Relaxed structures from a DFT study of interstitial Li inside the layer in free-standing monolayer 2H-MoTe2

They can include metastable forms and reference structures, such as a clean host or a free molecule. Learned potentials proposed many of the starting structures, and made any amorphous part.

A slab (LiMo36Te72, charge +2, net moment 1 μB), relaxed in r2SCAN+rVV10:
109
Lattice="21.2375 0 0 -10.6187 18.3922 0 0 0 20" pbc="T T F"
Te 1.784 5.204 8.143
Te -1.774 5.262 8.102
Te 6.988 14.252 8.148
Te -8.623 17.254 8.149
Te -5.186 17.324 8.142
Te 5.139 17.282 8.083
Te 3.541 2.023 8.242
Te 7.093 2.039 8.207
Te 14.159 2.031 8.202
Te 10.62 2.053 8.193
Te 0.013 2.167 8.197
Te 5.318 5.115 8.206
Te 8.856 5.111 8.202
Te 12.396 5.106 8.21
Te 15.939 5.105 8.206
Te -3.556 8.202 8.206
Te 0.013 8.213 8.215
Te 3.563 8.19 8.203
Te 7.098 8.17 8.187
Te 10.622 8.177 8.208
Te 14.15 8.171 8.192
Te -5.305 11.229 8.203
Te -1.762 11.241 8.191
Te 1.765 11.238 8.185
Te 5.315 11.22 8.21
Te 8.86 11.248 8.203
Te 12.387 11.247 8.2
Te -7.002 14.247 8.156
Te -3.509 14.285 8.211
Te -0.002 14.289 8.194
Te 3.499 14.266 8.209
Te 10.617 14.372 8.245
Te 8.712 17.272 8.182
Te -1.743 17.362 8.19
Te 1.728 17.366 8.204
Te 17.751 1.988 8.296
Mo 10.607 0.016 10
Li 1.139 0.451 9.995
Mo 19.709 0.816 10
Mo 12.393 3.048 10
Mo 5.324 3.072 9.999
Mo 8.862 3.066 10
Mo 15.911 3.062 10
Mo 1.808 3.274 9.999
Mo -1.717 3.422 10
Mo -3.522 6.15 10
Mo 0.007 6.145 10
Mo 3.532 6.145 9.999
Mo 7.088 6.144 9.999
Mo 10.622 6.131 10
Mo 14.172 6.138 10
Mo -1.777 9.217 10
Mo 1.795 9.223 10
Mo 5.344 9.179 10
Mo 8.842 9.205 10
Mo 12.399 9.204 10
Mo 15.903 9.193 10
Mo -3.523 12.24 10
Mo 3.523 12.228 10
Mo -7.073 12.262 10
Mo 0.005 12.252 10
Mo 7.084 12.28 10
Mo 10.624 12.272 9.999
Mo -8.689 15.236 9.999
Mo 8.666 15.231 10
Mo -5.289 15.316 9.999
Mo -1.744 15.325 10
Mo 1.746 15.317 10
Mo 5.283 15.31 10
Mo 6.746 18.114 10
Mo -6.84 18.311 9.999
Mo -3.499 18.365 9.999
Mo 3.521 18.362 10
Te 17.751 1.988 11.704
Te 3.541 2.023 11.756
Te 7.093 2.039 11.791
Te 14.158 2.031 11.798
Te 10.62 2.053 11.807
Te 0.015 2.166 11.802
Te 5.318 5.115 11.792
Te 8.856 5.111 11.797
Te 12.395 5.106 11.789
Te 15.939 5.105 11.794
Te -3.556 8.202 11.794
Te 0.013 8.213 11.784
Te 3.563 8.189 11.796
Te 7.098 8.17 11.812
Te 10.622 8.177 11.791
Te 14.15 8.171 11.808
Te -5.305 11.23 11.797
Te -1.762 11.241 11.809
Te 1.765 11.238 11.814
Te 5.315 11.22 11.789
Te 8.86 11.248 11.796
Te 12.387 11.247 11.799
Te -7.002 14.248 11.842
Te -3.51 14.285 11.788
Te -0.002 14.289 11.805
Te 3.499 14.266 11.791
Te 10.618 14.372 11.753
Te -8.626 17.257 11.845
Te 8.711 17.272 11.819
Te -1.743 17.362 11.809
Te 1.728 17.365 11.795
Te 1.784 5.204 11.856
Te -1.774 5.262 11.899
Te 6.988 14.252 11.852
Te -5.187 17.324 11.857
Te 5.139 17.282 11.917

A slab (LiMo36Te72, charge +2, net moment 3 μB), relaxed in r2SCAN+rVV10:
109
Lattice="21.2375 0 0 -10.6187 18.3922 0 0 0 20" pbc="T T F"
Te -1.769 5.283 8.103
Te 1.787 5.265 8.117
Te -7.011 14.246 8.143
Te -5.213 17.316 8.112
Te 5.166 17.288 8.093
Te 7.084 2.038 8.214
Te 10.626 2.05 8.19
Te 14.179 2.028 8.206
Te 0.029 2.238 8.179
Te 5.314 5.123 8.204
Te 8.855 5.104 8.206
Te 12.402 5.097 8.212
Te 15.951 5.095 8.202
Te -3.557 8.207 8.207
Te 0.009 8.238 8.211
Te 3.564 8.211 8.205
Te 7.095 8.167 8.192
Te 10.625 8.161 8.201
Te 14.155 8.157 8.194
Te -5.307 11.225 8.194
Te 5.306 11.224 8.198
Te 8.846 11.219 8.205
Te 12.393 11.221 8.211
Te -1.769 11.253 8.192
Te 1.762 11.254 8.19
Te -3.526 14.291 8.222
Te -0.008 14.3 8.19
Te 3.502 14.273 8.208
Te 7.004 14.251 8.173
Te 10.603 14.287 8.215
Te 8.746 17.261 8.186
Te -1.757 17.37 8.2
Te 1.737 17.366 8.209
Te 3.519 2.048 8.258
Te 17.793 1.984 8.298
Te -8.719 17.258 8.314
Mo 10.607 0.021 10
Li 1.282 0.779 9.999
Mo 19.778 0.818 9.999
Mo 12.401 3.041 10
Mo 5.318 3.084 10
Mo 8.866 3.056 10
Mo 15.942 3.056 9.999
Mo -1.695 3.439 9.999
Mo 1.799 3.382 9.999
Mo 7.081 6.138 10
Mo 10.627 6.124 10
Mo 14.186 6.121 10
Mo -3.521 6.152 9.999
Mo 0.013 6.172 10
Mo 3.529 6.163 10
Mo -1.779 9.229 10
Mo 1.79 9.236 10
Mo 5.341 9.197 10
Mo 8.851 9.179 10
Mo 12.397 9.174 10
Mo 15.903 9.197 10
Mo -3.54 12.235 10
Mo 3.529 12.235 10.001
Mo 7.063 12.249 10.001
Mo 10.614 12.239 10
Mo -7.057 12.258 10
Mo -0.004 12.268 10
Mo 12.498 15.133 10
Mo 8.738 15.21 10
Mo -5.321 15.339 10
Mo -1.749 15.331 10
Mo 1.743 15.315 10
Mo 5.273 15.318 10
Mo 6.801 18.117 10
Mo -6.822 18.298 9.999
Mo -3.544 18.356 10
Mo 3.537 18.362 10
Te 3.519 2.047 11.741
Te 17.793 1.984 11.701
Te -8.719 17.259 11.684
Te 7.084 2.038 11.786
Te 14.179 2.028 11.794
Te 10.626 2.05 11.809
Te 0.029 2.238 11.82
Te 5.313 5.123 11.796
Te 8.855 5.104 11.794
Te 12.402 5.097 11.788
Te 15.951 5.095 11.797
Te -3.557 8.207 11.793
Te 0.009 8.237 11.788
Te 3.564 8.21 11.796
Te 7.095 8.166 11.808
Te 10.625 8.161 11.8
Te 14.155 8.157 11.806
Te -5.307 11.225 11.806
Te 5.306 11.224 11.804
Te 8.847 11.219 11.796
Te 12.393 11.221 11.79
Te -1.769 11.253 11.809
Te 1.761 11.254 11.811
Te -3.526 14.291 11.778
Te -0.008 14.3 11.81
Te 3.502 14.273 11.793
Te 7.004 14.251 11.828
Te 10.604 14.287 11.785
Te 8.746 17.262 11.813
Te -1.757 17.37 11.8
Te 1.737 17.367 11.791
Te -1.769 5.283 11.896
Te 1.787 5.265 11.882
Te -7.011 14.246 11.856
Te -5.213 17.316 11.887
Te 5.166 17.289 11.907

A slab (LiMo36Te72, charge +2, net moment 1 μB), relaxed in r2SCAN+rVV10:
109
Lattice="21.2375 0 0 -10.6187 18.3922 0 0 0 20" pbc="T T F"
Te -1.767 5.285 8.104
Te 1.787 5.27 8.116
Te -7.013 14.248 8.139
Te -5.215 17.314 8.108
Te 5.171 17.288 8.094
Te 7.082 2.038 8.216
Te 14.182 2.027 8.206
Te 10.628 2.05 8.19
Te 0.032 2.241 8.177
Te 5.312 5.124 8.204
Te 8.855 5.103 8.207
Te 12.404 5.096 8.213
Te 15.953 5.094 8.203
Te -3.558 8.208 8.208
Te 0.008 8.241 8.211
Te 3.563 8.213 8.205
Te 7.093 8.166 8.193
Te 10.625 8.159 8.201
Te 14.156 8.155 8.194
Te -5.31 11.226 8.196
Te 5.304 11.224 8.197
Te 8.844 11.216 8.204
Te 12.394 11.219 8.212
Te -1.77 11.255 8.191
Te 1.76 11.256 8.19
Te 7.004 14.248 8.171
Te -3.528 14.292 8.225
Te -0.009 14.302 8.19
Te 3.503 14.274 8.208
Te 10.604 14.281 8.215
Te 8.756 17.258 8.191
Te -1.758 17.372 8.2
Te 1.739 17.367 8.21
Te 3.517 2.045 8.261
Te 17.798 1.982 8.299
Te -8.72 17.254 8.312
Mo 10.607 0.022 10
Li 1.294 0.792 9.992
Mo 19.788 0.82 9.999
Mo 12.403 3.039 10
Mo 5.316 3.087 10
Mo 8.867 3.054 10
Mo 15.945 3.055 10
Mo -1.69 3.44 10
Mo 1.794 3.391 10
Mo 7.079 6.136 10
Mo 10.627 6.122 10.001
Mo 14.188 6.12 10.001
Mo -3.52 6.152 10.001
Mo 0.015 6.176 10
Mo 3.529 6.166 10
Mo -1.779 9.232 10.001
Mo 1.788 9.238 10
Mo 5.339 9.198 10
Mo 8.851 9.177 10
Mo 12.398 9.171 10.001
Mo 15.901 9.197 10.001
Mo -3.542 12.235 10.001
Mo 3.528 12.236 10
Mo 7.061 12.246 10
Mo 10.612 12.235 10
Mo -7.059 12.263 10.001
Mo -0.007 12.271 10
Mo 12.498 15.123 9.999
Mo 8.737 15.201 10
Mo -5.329 15.343 10
Mo -1.749 15.333 10
Mo 1.743 15.315 10
Mo 5.275 15.317 10
Mo 6.808 18.117 10
Mo -6.814 18.294 10.001
Mo -3.55 18.353 10
Mo 3.54 18.362 10
Te 3.517 2.045 11.739
Te 17.798 1.982 11.7
Te -8.727 17.259 11.681
Te 7.082 2.038 11.785
Te 10.628 2.05 11.81
Te 14.182 2.027 11.794
Te 0.033 2.238 11.821
Te 5.312 5.125 11.797
Te 8.855 5.103 11.794
Te 12.404 5.095 11.788
Te 15.954 5.093 11.798
Te -3.557 8.208 11.793
Te 0.008 8.24 11.789
Te 3.563 8.213 11.796
Te 7.093 8.166 11.808
Te 10.625 8.159 11.8
Te 14.156 8.155 11.807
Te -5.31 11.226 11.806
Te 5.304 11.224 11.804
Te 8.844 11.216 11.796
Te 12.393 11.219 11.789
Te -1.77 11.255 11.81
Te 1.76 11.256 11.81
Te 7.004 14.248 11.829
Te -3.529 14.293 11.776
Te -0.008 14.302 11.811
Te 3.503 14.274 11.793
Te 10.604 14.282 11.785
Te 8.756 17.258 11.808
Te -1.758 17.372 11.8
Te 1.739 17.368 11.79
Te -1.767 5.283 11.896
Te 1.787 5.27 11.884
Te -7.014 14.249 11.861
Te -5.214 17.314 11.892
Te 5.171 17.288 11.906

A slab (LiMo36Te72, charge +2, net moment 1 μB), relaxed in r2SCAN+rVV10:
109
Lattice="21.2375 0 0 -10.6187 18.3922 0 0 0 20" pbc="T T F"
Te -0.004 2.182 8.067
Te -6.961 14.232 8.067
Te 6.977 14.246 8.074
Te 7.075 2.041 8.213
Te 10.619 2.047 8.201
Te 14.162 2.049 8.215
Te 3.529 2.056 8.204
Te 17.709 2.071 8.199
Te -1.778 5.142 8.215
Te 1.787 5.134 8.217
Te 5.319 5.114 8.195
Te 8.852 5.107 8.201
Te 12.39 5.11 8.198
Te 15.926 5.12 8.196
Te -3.525 8.182 8.192
Te 0.009 8.188 8.198
Te 3.542 8.182 8.197
Te 7.086 8.165 8.191
Te 10.626 8.174 8.215
Te 14.167 8.166 8.196
Te -5.285 11.216 8.215
Te -1.753 11.24 8.198
Te 1.774 11.242 8.193
Te 5.308 11.222 8.218
Te 8.841 11.236 8.205
Te 12.418 11.235 8.199
Te -3.509 14.307 8.217
Te 0.008 14.303 8.197
Te 3.524 14.312 8.218
Te -5.304 17.354 8.204
Te -1.761 17.376 8.195
Te 1.765 17.38 8.191
Te 5.303 17.366 8.204
Te 10.607 14.299 8.272
Te -8.857 17.366 8.268
Te 8.839 17.362 8.272
Mo 3.587 0.028 10
Mo 10.623 0.002 10.001
Mo 17.653 0.044 9.999
Mo -0.015 0.38 9.999
Mo -1.728 3.076 10
Mo 1.723 3.065 10
Mo 5.294 3.08 10.001
Mo 8.853 3.067 10.001
Mo 12.383 3.074 10.001
Mo 15.947 3.085 10
Mo 3.57 6.15 10.001
Mo 7.083 6.133 10.001
Mo 10.624 6.12 10.001
Mo 14.158 6.13 10.001
Mo 0.007 6.155 10.001
Mo 17.68 6.157 10.001
Mo -1.759 9.202 10.001
Mo 1.775 9.208 10.001
Mo 5.322 9.168 10
Mo 8.833 9.197 10
Mo 12.416 9.202 10
Mo 15.942 9.167 10.001
Mo 10.635 12.2 9.999
Mo -7.049 12.292 10
Mo -3.515 12.255 10.001
Mo 0.013 12.259 10.001
Mo 3.53 12.255 10
Mo 7.073 12.311 10
Mo -8.528 15.124 10
Mo 8.555 15.156 9.998
Mo -5.334 15.286 10
Mo -1.738 15.343 10.001
Mo 5.35 15.297 10
Mo 1.752 15.351 10
Li 10.667 16.378 9.998
Mo -3.534 18.371 10.001
Mo 3.533 18.378 10
Te 10.607 14.299 11.726
Te -8.857 17.365 11.73
Te 8.839 17.362 11.725
Te 7.075 2.041 11.789
Te 10.619 2.046 11.8
Te 14.163 2.048 11.786
Te 3.529 2.056 11.797
Te 17.709 2.07 11.801
Te -1.778 5.141 11.786
Te 1.787 5.134 11.784
Te 5.319 5.114 11.807
Te 8.852 5.107 11.8
Te 12.39 5.109 11.804
Te 15.926 5.119 11.805
Te -3.526 8.182 11.809
Te 0.009 8.188 11.804
Te 3.543 8.182 11.804
Te 7.086 8.165 11.81
Te 10.625 8.175 11.786
Te 14.166 8.166 11.805
Te -5.285 11.216 11.786
Te -1.753 11.24 11.804
Te 1.774 11.242 11.808
Te 5.308 11.222 11.782
Te 8.842 11.237 11.794
Te 12.417 11.235 11.801
Te -3.51 14.307 11.784
Te 0.009 14.303 11.804
Te 3.525 14.312 11.782
Te -5.304 17.355 11.797
Te -1.761 17.376 11.807
Te 1.766 17.38 11.809
Te 5.304 17.365 11.795
Te -0.004 2.18 11.933
Te -6.963 14.232 11.933
Te 6.979 14.247 11.924

A slab (LiMo36Te72, net moment 3 μB), relaxed in r2SCAN+rVV10:
109
Lattice="21.2375 0 0 -10.6187 18.3922 0 0 0 20" pbc="T T F"
Te 0.006 2.19 8.085
Te -6.947 14.235 8.087
Te 6.96 14.236 8.078
Te 7.081 2.044 8.229
Te 10.621 2.048 8.215
Te 14.163 2.045 8.224
Te 3.542 2.069 8.213
Te 17.705 2.07 8.209
Te -1.779 5.143 8.224
Te 1.784 5.143 8.225
Te 5.319 5.118 8.211
Te 8.854 5.108 8.216
Te 12.389 5.109 8.215
Te 15.924 5.12 8.21
Te -3.53 8.179 8.211
Te 0.002 8.186 8.212
Te 3.535 8.178 8.209
Te 7.077 8.164 8.208
Te 10.622 8.177 8.224
Te 14.166 8.166 8.21
Te -5.282 11.214 8.224
Te -1.757 11.234 8.213
Te 1.761 11.234 8.209
Te 5.289 11.215 8.217
Te 8.832 11.232 8.206
Te 12.415 11.232 8.21
Te -3.502 14.3 8.226
Te 0.001 14.299 8.209
Te 3.508 14.301 8.219
Te -5.285 17.359 8.213
Te -1.756 17.373 8.212
Te 1.76 17.374 8.208
Te 5.294 17.36 8.205
Te 10.626 14.297 8.278
Te -8.832 17.378 8.284
Te 8.847 17.379 8.279
Mo 3.608 0.038 10.006
Mo 10.623 0.006 10.012
Mo 17.641 0.036 9.998
Mo 0.005 0.369 9.998
Mo -1.734 3.084 10.005
Mo 1.743 3.085 10.008
Mo 5.303 3.087 10.012
Mo 8.857 3.069 10.014
Mo 12.388 3.069 10.011
Mo 15.942 3.087 10.007
Mo 3.56 6.15 10.012
Mo 7.086 6.13 10.012
Mo 10.622 6.128 10.011
Mo 14.157 6.13 10.011
Mo 0.003 6.158 10.012
Mo 17.682 6.151 10.012
Mo -1.763 9.199 10.014
Mo 1.768 9.199 10.012
Mo 5.305 9.174 10.008
Mo 8.829 9.197 10.005
Mo 12.413 9.197 10.008
Mo 15.938 9.172 10.012
Mo -3.513 12.249 10.013
Mo 3.52 12.249 10.006
Mo 10.622 12.192 9.998
Mo -7.043 12.281 10.006
Mo 0.004 12.259 10.013
Mo 7.051 12.283 9.998
Mo -8.525 15.144 9.999
Mo 8.536 15.144 9.993
Mo -5.304 15.293 10.009
Mo -1.741 15.334 10.013
Mo 1.747 15.335 10.008
Mo 5.315 15.293 9.998
Li 10.622 16.351 9.989
Mo -3.523 18.375 10.013
Mo 3.531 18.373 10.005
Te 10.622 14.3 11.711
Te -8.839 17.374 11.713
Te 8.847 17.373 11.71
Te 7.079 2.043 11.797
Te 10.624 2.048 11.809
Te 14.167 2.041 11.791
Te 3.538 2.064 11.803
Te 17.707 2.062 11.797
Te -1.779 5.137 11.795
Te 1.783 5.139 11.797
Te 5.319 5.118 11.812
Te 8.855 5.11 11.808
Te 12.389 5.109 11.808
Te 15.925 5.116 11.81
Te -3.532 8.178 11.816
Te 0.004 8.185 11.814
Te 3.538 8.18 11.812
Te 7.079 8.17 11.808
Te 10.62 8.182 11.792
Te 14.163 8.167 11.811
Te -5.288 11.217 11.797
Te -1.757 11.236 11.815
Te 1.766 11.237 11.812
Te 5.295 11.22 11.79
Te 8.832 11.238 11.794
Te 12.409 11.237 11.798
Te -3.506 14.301 11.798
Te 0.005 14.3 11.814
Te 3.516 14.303 11.789
Te -5.291 17.358 11.804
Te -1.756 17.373 11.813
Te 1.766 17.373 11.809
Te 5.301 17.357 11.795
Te 0.004 2.181 11.922
Te -6.957 14.238 11.922
Te 6.965 14.239 11.914

A slab (LiMo36Te72, net moment 1 μB), relaxed in r2SCAN+rVV10:
109
Lattice="21.2375 0 0 -10.6187 18.3922 0 0 0 20" pbc="T T F"
Te 0.002 2.189 8.087
Te -6.96 14.24 8.091
Te 6.957 14.236 8.077
Te 7.074 2.043 8.229
Te 10.615 2.049 8.213
Te 14.159 2.045 8.223
Te 3.537 2.069 8.215
Te 17.7 2.069 8.207
Te -1.783 5.141 8.224
Te 1.78 5.142 8.223
Te 5.313 5.117 8.21
Te 8.849 5.108 8.214
Te 12.384 5.11 8.212
Te 15.919 5.121 8.208
Te -3.536 8.181 8.209
Te -0.004 8.186 8.209
Te 3.53 8.177 8.206
Te 7.072 8.164 8.205
Te 10.617 8.179 8.223
Te 14.161 8.167 8.209
Te -5.292 11.218 8.226
Te -1.764 11.236 8.211
Te 1.755 11.235 8.206
Te 5.284 11.214 8.214
Te 8.826 11.232 8.205
Te 12.408 11.233 8.21
Te -3.512 14.302 8.228
Te -0.006 14.3 8.207
Te 3.504 14.302 8.216
Te -5.293 17.361 8.215
Te -1.763 17.374 8.211
Te 1.755 17.374 8.205
Te 5.291 17.361 8.203
Te 10.619 14.294 8.278
Te -8.835 17.381 8.285
Te 8.843 17.379 8.279
Mo 3.603 0.039 10.009
Mo 10.617 0.007 10.01
Mo 17.635 0.037 9.997
Mo 0 0.37 10
Mo -1.739 3.081 10.005
Mo 1.737 3.087 10.009
Mo 5.298 3.088 10.013
Mo 8.852 3.07 10.012
Mo 12.382 3.07 10.008
Mo 15.938 3.088 10.005
Mo 7.08 6.13 10.009
Mo 10.617 6.129 10.009
Mo 14.152 6.13 10.009
Mo -0.001 6.158 10.01
Mo 3.555 6.15 10.01
Mo 17.677 6.151 10.01
Mo -1.768 9.2 10.012
Mo 1.763 9.2 10.009
Mo 5.3 9.174 10.005
Mo 8.823 9.197 10.003
Mo 12.409 9.198 10.007
Mo 15.932 9.174 10.011
Mo -3.519 12.25 10.013
Mo 3.516 12.249 10.002
Mo 10.616 12.191 9.999
Mo -7.054 12.284 10.008
Mo -0.002 12.259 10.01
Mo 7.043 12.282 9.997
Mo -8.54 15.149 10.002
Mo 8.531 15.145 9.993
Mo -5.315 15.297 10.011
Mo -1.748 15.336 10.012
Mo 1.742 15.336 10.005
Mo 5.312 15.296 9.996
Li 10.608 16.358 9.989
Mo -3.529 18.375 10.014
Mo 3.526 18.373 10.002
Te 10.614 14.296 11.715
Te -8.844 17.377 11.718
Te 8.841 17.373 11.712
Te 7.075 2.044 11.796
Te 10.619 2.048 11.807
Te 14.161 2.042 11.788
Te 3.533 2.066 11.805
Te 17.701 2.062 11.798
Te -1.784 5.137 11.793
Te 1.779 5.14 11.797
Te 5.314 5.12 11.812
Te 8.85 5.111 11.806
Te 12.384 5.11 11.806
Te 15.919 5.117 11.809
Te -3.537 8.179 11.814
Te -0.001 8.186 11.812
Te 3.533 8.181 11.81
Te 7.073 8.169 11.806
Te 10.615 8.182 11.79
Te 14.158 8.168 11.81
Te -5.296 11.219 11.796
Te -1.762 11.236 11.813
Te 1.761 11.237 11.808
Te 5.288 11.219 11.788
Te 8.825 11.237 11.794
Te 12.401 11.236 11.8
Te -3.513 14.303 11.797
Te 0 14.3 11.811
Te 3.511 14.303 11.785
Te -5.297 17.36 11.807
Te -1.76 17.374 11.813
Te 1.76 17.373 11.807
Te 5.295 17.357 11.794
Te -0.001 2.182 11.923
Te -6.968 14.241 11.923
Te 6.958 14.237 11.912

A slab (LiMo36Te72, charge +1, net moment 2 μB), relaxed in r2SCAN+rVV10:
109
Lattice="21.2375 0 0 -10.6187 18.3922 0 0 0 20" pbc="T T F"
Te -0.001 2.163 8.084
Te -6.946 14.238 8.064
Te 6.967 14.251 8.073
Te 3.539 2.05 8.206
Te 7.081 2.039 8.212
Te 10.621 2.049 8.199
Te 14.161 2.044 8.212
Te 17.7 2.062 8.203
Te -1.777 5.129 8.212
Te 1.786 5.123 8.216
Te 5.324 5.113 8.196
Te 8.857 5.109 8.199
Te 12.389 5.111 8.199
Te 15.922 5.118 8.196
Te -3.528 8.175 8.195
Te 0.008 8.179 8.196
Te 3.544 8.175 8.195
Te 7.086 8.169 8.193
Te 10.626 8.183 8.214
Te 14.165 8.169 8.193
Te -5.285 11.219 8.216
Te -1.753 11.233 8.194
Te 1.771 11.234 8.195
Te 5.306 11.225 8.219
Te 12.413 11.249 8.209
Te 8.844 11.251 8.21
Te -3.501 14.301 8.213
Te 0.008 14.299 8.194
Te 3.516 14.304 8.212
Te -5.29 17.352 8.202
Te -1.755 17.373 8.194
Te 1.761 17.375 8.195
Te 5.292 17.36 8.202
Te 10.625 14.324 8.256
Te -8.846 17.365 8.275
Te 8.84 17.372 8.288
Mo 3.597 0.015 10
Mo 10.621 0.007 9.997
Mo 17.636 0.031 10
Mo 0.007 0.338 10.001
Mo -1.733 3.067 9.999
Mo 1.734 3.054 9.999
Mo 5.303 3.078 9.998
Mo 8.855 3.069 9.997
Mo 12.387 3.071 9.997
Mo 15.939 3.085 9.998
Mo 0.004 6.147 9.997
Mo 3.567 6.141 9.997
Mo 7.091 6.132 9.997
Mo 10.623 6.13 9.997
Mo 14.155 6.134 9.997
Mo 17.683 6.143 9.997
Mo -1.76 9.196 9.997
Mo 1.777 9.196 9.997
Mo 5.318 9.171 9.998
Mo 8.835 9.208 9.998
Mo 12.419 9.208 9.998
Mo 15.936 9.17 9.997
Mo -3.509 12.25 9.997
Mo 10.631 12.236 10.001
Mo -7.047 12.307 9.999
Mo 0.008 12.256 9.997
Mo 3.525 12.255 9.998
Mo 7.072 12.319 10
Mo -8.51 15.115 10.002
Mo 8.552 15.125 10.002
Mo -5.316 15.287 9.999
Mo -1.738 15.337 9.997
Mo 1.752 15.338 9.998
Mo 5.326 15.295 10
Li 10.654 16.311 10.008
Mo -3.525 18.369 9.998
Mo 3.528 18.375 9.998
Te 10.625 14.321 11.749
Te -8.844 17.366 11.729
Te 8.839 17.373 11.716
Te 7.082 2.04 11.784
Te 10.621 2.049 11.795
Te 14.16 2.045 11.784
Te 3.541 2.051 11.792
Te 17.699 2.063 11.796
Te -1.777 5.131 11.784
Te 1.786 5.124 11.78
Te 5.324 5.113 11.799
Te 8.857 5.109 11.796
Te 12.389 5.111 11.796
Te 15.922 5.118 11.799
Te -3.528 8.175 11.799
Te 0.008 8.179 11.797
Te 3.544 8.175 11.799
Te 7.086 8.168 11.802
Te 10.626 8.182 11.783
Te 14.166 8.168 11.802
Te -5.284 11.218 11.78
Te -1.752 11.232 11.8
Te 1.77 11.233 11.799
Te 5.305 11.224 11.777
Te 8.843 11.25 11.789
Te 12.414 11.248 11.79
Te -3.5 14.3 11.782
Te 0.008 14.298 11.8
Te 3.514 14.304 11.785
Te -5.288 17.353 11.795
Te -1.754 17.373 11.802
Te 1.76 17.375 11.801
Te 5.29 17.36 11.798
Te -0.001 2.166 11.916
Te -6.944 14.237 11.936
Te 6.965 14.25 11.928

A slab (LiMo36Te72, charge +1), relaxed in r2SCAN+rVV10:
109
Lattice="21.2375 0 0 -10.6187 18.3922 0 0 0 20" pbc="T T F"
Te 0 2.169 8.094
Te -6.97 14.242 8.094
Te 6.971 14.242 8.095
Te 3.53 2.05 8.207
Te 7.074 2.04 8.214
Te 10.619 2.046 8.204
Te 14.163 2.04 8.214
Te 17.707 2.05 8.208
Te -1.78 5.13 8.216
Te 1.78 5.13 8.217
Te 5.317 5.112 8.198
Te 8.852 5.107 8.204
Te 12.385 5.107 8.204
Te 15.921 5.112 8.198
Te -3.537 8.175 8.201
Te 0 8.183 8.199
Te 3.537 8.175 8.2
Te 7.08 8.166 8.199
Te 10.619 8.18 8.213
Te 14.157 8.166 8.199
Te -5.296 11.22 8.216
Te -1.762 11.235 8.199
Te 1.762 11.235 8.199
Te 5.296 11.22 8.216
Te 8.839 11.244 8.208
Te 12.399 11.244 8.208
Te -3.516 14.303 8.217
Te 0 14.302 8.2
Te 3.516 14.303 8.216
Te -5.309 17.359 8.207
Te -1.763 17.375 8.199
Te 1.763 17.375 8.199
Te 5.308 17.359 8.207
Te 10.618 14.314 8.251
Te -8.858 17.365 8.254
Te 8.857 17.365 8.251
Mo 3.563 0.013 10
Mo 10.619 0.005 10.001
Mo 17.676 0.011 10
Mo -0.003 0.324 10
Mo -1.728 3.065 10
Mo 1.729 3.063 10
Mo 5.293 3.077 10.001
Mo 8.85 3.066 10.001
Mo 12.387 3.065 10.001
Mo 15.943 3.077 10.001
Mo 3.561 6.14 10.001
Mo 7.083 6.128 10.001
Mo 10.618 6.129 10.001
Mo 14.155 6.128 10.001
Mo 17.677 6.139 10.001
Mo 0 6.152 10.001
Mo -1.767 9.197 10.001
Mo 1.767 9.197 10.001
Mo 5.311 9.174 10.001
Mo 8.831 9.203 10.001
Mo 12.406 9.202 10.001
Mo 15.926 9.174 10.001
Mo -3.521 12.25 10.001
Mo 10.618 12.238 10
Mo -7.057 12.297 10.001
Mo 0 12.259 10.001
Mo 3.521 12.25 10.001
Mo 7.058 12.297 10
Mo -8.571 15.162 10
Mo 8.57 15.165 10
Mo -5.331 15.292 10.001
Mo -1.751 15.339 10.001
Mo 1.751 15.339 10.001
Mo 5.331 15.291 10
Li 10.62 16.35 9.995
Mo -3.537 18.372 10.001
Mo 3.537 18.372 10.001
Te 10.618 14.315 11.748
Te -8.859 17.364 11.745
Te 8.858 17.364 11.747
Te 3.53 2.049 11.794
Te 7.073 2.04 11.788
Te 10.619 2.046 11.799
Te 14.164 2.04 11.788
Te 17.708 2.049 11.793
Te -1.78 5.13 11.785
Te 1.78 5.129 11.784
Te 5.317 5.112 11.804
Te 8.852 5.107 11.798
Te 12.386 5.107 11.798
Te 15.921 5.112 11.804
Te -3.537 8.175 11.801
Te 0 8.183 11.803
Te 3.537 8.175 11.802
Te 7.08 8.166 11.803
Te 10.619 8.18 11.789
Te 14.157 8.166 11.804
Te -5.296 11.22 11.786
Te -1.762 11.235 11.803
Te 1.762 11.235 11.802
Te 5.296 11.22 11.785
Te 8.839 11.245 11.793
Te 12.399 11.245 11.793
Te -3.517 14.303 11.784
Te 0 14.302 11.802
Te 3.516 14.303 11.785
Te -5.309 17.359 11.794
Te -1.763 17.375 11.804
Te 1.763 17.375 11.803
Te 5.309 17.358 11.794
Te 0 2.168 11.906
Te -6.971 14.242 11.906
Te 6.971 14.242 11.905
